Relaxed surfaces of SrZn2As2 (P-3m1)

Miller indices refer to the conventional cell with roughly a = 4.2 Å, c = 7.3 Å. A slab's termination, or an adsorbate's site, needn't be the most stable one. Unless it was free, the lattice is the bulk crystal's, which may come from another functional.

A (0001) slab (4 As, 2 Sr and 4 Zn atoms), relaxed in r2SCAN+rVV10:
10
Lattice="4.1962 0 0 -2.0981 3.634 0 0 0 27.9965" pbc="T T F"
Zn 2.098 1.211 7.933
As 0 2.423 8.28
Sr 0 0 10.382
As 2.098 1.211 12.346
Zn 0 2.423 13.066
Zn 2.098 1.211 14.93
As 0 2.423 15.65
Sr 0 0 17.615
As 2.098 1.211 19.716
Zn 0 2.423 20.063

A (0001) slab (6 As, 3 Sr and 6 Zn atoms), relaxed in r2SCAN+rVV10 with the first 7 atoms held:
15
Lattice="4.1962 0 0 -2.0981 3.634 0 0 0 35.225" pbc="T T F"
Zn 0 2.423 13.068
Zn 2.098 1.211 14.928
As 0 2.423 15.65
Sr 0 0 17.613
As 2.098 1.211 19.575
Zn 0 2.423 20.297
Zn 2.098 1.211 22.157
Zn 2.098 1.211 7.933
As 0 2.423 8.28
Sr 0 0 10.382
As 2.098 1.211 12.346
As 0 2.423 22.879
Sr 0 0 24.843
As 2.098 1.211 26.945
Zn 0 2.423 27.292
